Relaxed structures from a DFT study of Te on Si's site next to interstitial C in Si (Fd-3m)

They can include metastable forms, forms that only their symmetry keeps from distorting, and reference structures, such as a clean host or a free molecule. Many lattices were held, and may come from another functional. Learned potentials proposed many of the starting structures, and made any amorphous part.

A supercell with the defect (1 C, 215 Si and 1 Te atoms, charge +2), relaxed in r2SCAN:
217
Lattice="16.3327 0 0 0 0 16.3327 0 -16.3327 0" pbc="T T T"
Si 0.684 -10.196 0.65
Si 6.122 -15.654 0.683
Si 0.678 -15.645 0.681
Si 11.55 -15.643 0.667
Si 3.403 -12.936 0.683
Si 8.839 -12.924 0.677
Si 14.285 -12.916 0.674
Si 6.119 -10.202 0.684
Si 11.565 -10.204 0.681
Si 8.841 -7.486 0.684
Si 14.292 -7.486 0.676
Si 3.395 -7.437 0.724
Si 0.689 -4.753 0.703
Si 6.098 -4.756 0.71
Si 11.569 -4.769 0.671
Si 3.403 -2.04 0.689
Si 8.839 -2.046 0.678
Si 14.285 -2.038 0.682
Si 10.204 -14.278 2.032
Si 15.643 -14.277 2.028
Si 7.479 -11.566 2.04
Si 12.927 -11.56 2.04
Si 2.044 -11.547 2.013
Si 15.657 -8.858 2.013
Si 4.763 -8.829 2.044
Si 10.202 -8.846 2.042
Si 7.482 -6.12 2.043
Si 12.921 -6.131 2.028
Si 10.212 -3.405 2.025
Si 15.635 -3.405 2.039
Si 2.034 -0.68 2.038
Si 7.502 -0.671 2.033
Si 12.908 -0.671 2.019
Si 4.761 -14.302 2.052
Si 2.051 -6.05 2.126
Si 4.741 -3.388 2.087
Si 3.374 -15.656 3.412
Si 8.858 -15.647 3.394
Si 14.244 -15.62 3.37
Si 0.673 -12.895 3.364
Si 6.125 -12.933 3.402
Si 11.55 -12.909 3.394
Si 3.406 -10.206 3.392
Si 8.831 -10.199 3.401
Si 14.29 -10.198 3.394
Si 0.686 -7.514 3.373
Si 6.112 -7.462 3.41
Si 11.569 -7.491 3.398
Si 8.868 -4.773 3.388
Si 14.274 -4.776 3.39
Si 6.17 -2.05 3.391
Si 0.627 -2.001 3.383
Si 11.563 -2.042 3.384
Si 3.37 -4.632 3.567
Si 2.035 -14.235 4.725
Si 15.585 -6.231 4.696
Si 12.914 -3.407 4.744
Si 4.831 -0.647 4.728
Si 15.588 -0.645 4.72
Si 7.507 -14.282 4.751
Si 12.907 -14.267 4.751
Si 4.769 -11.563 4.752
Si 10.19 -11.561 4.759
Si 15.653 -11.553 4.75
Si 2.048 -8.852 4.754
Si 12.909 -8.865 4.761
Si 7.477 -8.835 4.764
Si 4.764 -6.098 4.794
Si 10.217 -6.132 4.76
Si 7.532 -3.407 4.758
Si 10.215 -0.68 4.751
Si 1.797 -3.298 4.938
Si 0.568 -15.525 6.016
Si 6.172 -15.639 6.134
Si 11.56 -15.64 6.111
Si 3.406 -12.918 6.113
Si 8.849 -12.927 6.126
Si 14.255 -12.887 6.103
Si 0.683 -10.205 6.119
Si 6.128 -10.21 6.12
Si 11.556 -10.22 6.12
Si 3.413 -7.501 6.12
Si 8.883 -7.518 6.12
Si 14.257 -7.522 6.131
Si 0.562 -4.923 6.077
Si 6.255 -4.842 6.113
Si 11.572 -4.768 6.123
Si 8.877 -2.045 6.125
Si 14.274 -2.038 6.093
Si 3.919 -2.135 6.262
C 2.154 -2.303 6.555
Si 1.884 -0.533 7.33
Si 15.568 -3.506 7.397
Si 4.781 -14.28 7.458
Si 10.212 -14.286 7.486
Si 15.626 -14.215 7.469
Si 2.049 -11.56 7.477
Si 7.487 -11.569 7.482
Si 12.92 -11.549 7.488
Si 4.773 -8.857 7.485
Si 10.223 -8.866 7.491
Si 15.655 -8.85 7.483
Si 7.558 -6.183 7.509
Si 2.048 -6.144 7.463
Si 12.921 -6.131 7.488
Si 10.22 -3.413 7.491
Si 7.529 -0.68 7.487
Si 12.902 -0.699 7.464
Si 5.047 -3.557 7.637
Si 1.178 -2.517 8.184
Si 3.435 -15.714 8.752
Si 14.173 -15.541 8.761
Si 0.687 -12.913 8.843
Si 6.127 -12.929 8.844
Si 11.56 -12.914 8.842
Si 3.406 -10.208 8.848
Si 8.853 -10.221 8.847
Si 14.297 -10.207 8.848
Si 0.689 -7.492 8.843
Si 6.16 -7.528 8.847
Si 3.484 -4.857 8.843
Si 8.861 -15.641 8.855
Si 11.574 -7.499 8.854
Si 8.88 -4.781 8.866
Si 14.272 -4.781 8.873
Si 6.259 -2.041 8.924
Si 11.557 -2.04 8.86
Si 2.071 -14.316 10.137
Si 2.134 -3.45 10.133
Si 7.486 -14.288 10.205
Si 12.896 -14.256 10.24
Si 4.766 -11.571 10.204
Si 10.206 -11.568 10.213
Si 15.661 -11.56 10.213
Si 7.502 -8.875 10.218
Si 2.047 -8.849 10.21
Si 12.939 -8.85 10.212
Si 4.815 -6.19 10.222
Si 10.219 -6.149 10.227
Si 15.657 -6.138 10.201
Si 12.89 -3.428 10.216
Te 15.697 -0.782 10.161
Si 4.787 -0.7 10.178
Si 10.203 -0.68 10.22
Si 7.558 -3.431 10.272
Si 0.694 -4.746 11.509
Si 3.413 -2.046 11.528
Si 6.121 -15.652 11.555
Si 11.546 -15.646 11.581
Si 3.408 -12.945 11.552
Si 8.841 -12.927 11.57
Si 14.292 -12.908 11.572
Si 0.685 -10.203 11.574
Si 6.122 -10.214 11.577
Si 11.568 -10.205 11.569
Si 3.409 -7.5 11.58
Si 8.841 -7.497 11.581
Si 14.296 -7.488 11.574
Si 6.133 -4.779 11.579
Si 11.554 -4.785 11.604
Si 8.878 -2.043 11.614
Si 0.768 -15.544 11.668
Si 14.146 -2.134 11.719
Si 4.766 -14.295 12.924
Si 10.192 -14.282 12.939
Si 2.045 -11.571 12.925
Si 7.484 -11.569 12.934
Si 12.924 -11.56 12.934
Si 4.764 -8.855 12.945
Si 10.209 -8.849 12.934
Si 15.658 -8.842 12.935
Si 2.046 -6.101 12.905
Si 7.482 -6.135 12.947
Si 12.942 -6.132 12.943
Si 4.76 -3.405 12.919
Si 15.681 -3.425 12.94
Si 2.068 -0.705 12.934
Si 7.477 -0.681 12.928
Si 15.632 -14.255 12.96
Si 10.213 -3.411 12.971
Si 12.878 -0.648 12.989
Si 3.41 -15.652 14.294
Si 8.829 -15.649 14.29
Si 14.293 -15.646 14.313
Si 0.688 -12.916 14.302
Si 6.12 -12.929 14.291
Si 11.564 -12.925 14.29
Si 3.401 -10.205 14.307
Si 8.845 -10.207 14.294
Si 14.289 -10.201 14.289
Si 0.689 -7.464 14.279
Si 6.116 -7.488 14.309
Si 11.566 -7.488 14.295
Si 3.401 -4.759 14.288
Si 8.828 -4.769 14.314
Si 14.304 -4.775 14.306
Si 0.683 -2.04 14.298
Si 6.117 -2.043 14.287
Si 11.551 -2.047 14.334
Si 15.649 -11.559 15.645
Si 2.042 -14.292 15.651
Si 7.478 -14.287 15.654
Si 12.922 -14.278 15.654
Si 4.763 -11.571 15.657
Si 10.205 -11.565 15.653
Si 2.048 -8.806 15.66
Si 7.485 -8.848 15.656
Si 12.928 -8.845 15.652
Si 4.756 -6.114 15.663
Si 10.203 -6.128 15.654
Si 15.672 -6.125 15.669
Si 2.046 -3.402 15.658
Si 7.46 -3.402 15.667
Si 12.939 -3.404 15.657
Si 4.765 -0.684 15.656
Si 10.181 -0.673 15.658
Si 15.655 -0.681 15.659
